Relaxed point defects in Ba8Nb7O24 (P3m1)

Each is one defect in a periodic cell, named by the atoms that it adds and removes. Nearby atoms may have rearranged, and its site needn't be the most stable one. Unless it was free, the lattice is the bulk crystal's, which may come from another functional.

One O vacancy (Ba24Nb21O71, net moment 2.2 μB), relaxed in r2SCAN:
116
Lattice="0 0 -19.0008 8.7864 5.0728 -19.0008 8.7864 -5.0728 19.0008" pbc="T T T"
O 8.777 3.414 -28.916
Ba 11.712 3.382 -28.726
O 4.36 2.502 -26.561
O 7.363 2.487 -26.519
O 10.212 2.5 -26.527
Ba 8.79 5.058 -26.529
Nb 2.933 1.689 -25.309
Nb 8.797 1.672 -25.252
Ba 5.874 3.388 -24.33
Ba 11.718 3.364 -24.33
O 8.782 3.398 -24.171
Nb 8.804 5.044 -22.942
O 5.855 1.681 -21.953
O 10.289 4.173 -21.98
O 11.744 1.6 -21.858
O 7.415 4.248 -21.858
Ba 2.978 1.663 -21.77
Ba 8.808 1.728 -21.54
Ba 14.623 1.654 -21.54
O 7.136 2.463 -19.585
O 10.369 2.6 -19.571
Ba 11.834 0.181 -18.957
Ba 8.689 4.88 -18.957
Ba 5.648 0.121 -18.935
Ba 11.664 3.405 -17.024
O 16.03 0.847 -16.794
O 4.318 0.889 -16.803
O 7.339 0.862 -16.833
O 10.21 0.912 -16.794
O 13.189 0.892 -16.783
O 8.751 3.351 -16.783
Nb 8.754 1.684 -15.96
Ba 5.823 0.02 -14.73
Ba 11.688 0.016 -14.726
O 2.89 -0.023 -14.538
O 8.763 -0.013 -14.525
O 14.621 -0.02 -14.51
O 7.265 2.553 -14.526
O 10.257 2.566 -14.51
Ba 8.77 1.702 -12.304
Ba 14.626 1.7 -12.304
O 1.462 -0.844 -12.219
O 4.371 -0.838 -12.231
O 7.318 -0.843 -12.23
O 10.23 -0.843 -12.236
O 13.177 -0.844 -12.219
O 16.092 -0.845 -12.227
O 5.84 1.706 -12.231
O 11.707 1.705 -12.227
Nb 5.85 0.005 -11.102
Nb 11.702 0.009 -11.099
Nb 17.559 0.007 -11.099
O 5.85 -1.661 -9.921
O 11.702 -1.658 -9.933
O 4.407 0.838 -9.939
O 7.292 0.837 -9.921
O 10.263 0.838 -9.926
O 13.147 0.838 -9.915
Ba 8.78 -1.687 -9.733
Ba 14.642 -1.688 -9.725
Nb 8.783 1.694 -8.799
Nb 14.64 1.692 -8.799
O 2.942 0.046 -7.561
O 7.29 -2.569 -7.528
O 10.294 -2.561 -7.544
O 4.456 -2.547 -7.518
Ba 5.862 -0.002 -7.542
O 8.799 0.045 -7.528
Ba 11.73 0.004 -7.528
O 14.656 0.052 -7.526
Nb 5.88 -3.382 -6.251
Ba 8.815 -1.707 -5.388
O 11.753 -1.663 -5.216
O 1.459 0.798 -5.216
O 4.443 0.817 -5.2
O 13.163 0.842 -5.17
O 5.92 -1.669 -5.137
O 7.334 0.781 -5.137
O 10.288 0.804 -5.136
Nb 5.818 0.023 -3.986
Nb 11.749 0 -3.941
O 13.245 -0.852 -2.98
O 4.401 -0.839 -2.952
O 8.947 -3.388 -2.916
O 10.336 -0.981 -2.916
O 7.311 -0.839 -2.738
Nb 8.727 -1.657 -1.769
Nb 14.58 -1.722 -1.536
Nb 2.924 -1.62 -1.536
O 13.135 -2.454 -0.648
O 4.363 -2.338 -0.584
O 14.648 -0.134 -0.57
O 2.836 -0.003 -0.648
O 7.946 -2.749 -0.509
O 9.283 -0.434 -0.509
Ba 8.728 -1.657 1.879
Ba 14.598 -1.658 1.977
O 10.249 -4.18 2.144
O 11.673 -1.713 2.144
O 5.852 -1.714 2.168
Nb 5.848 -3.35 3.041
Nb 11.65 -3.345 3.018
Ba 8.759 -5.058 4.275
O 4.35 -2.495 4.475
O 7.321 -2.51 4.475
O 10.211 -2.513 4.456
O 13.18 -2.492 4.463
Nb 2.908 -1.677 5.569
Nb 8.766 -1.679 5.567
Nb 14.621 -1.68 5.569
Ba 11.699 -3.372 6.68
O 8.774 -3.366 6.765
O 7.334 -4.234 9.075
O 10.215 -4.232 9.067
Nb 11.712 -3.38 10.168
O 7.377 -4.238 13.865
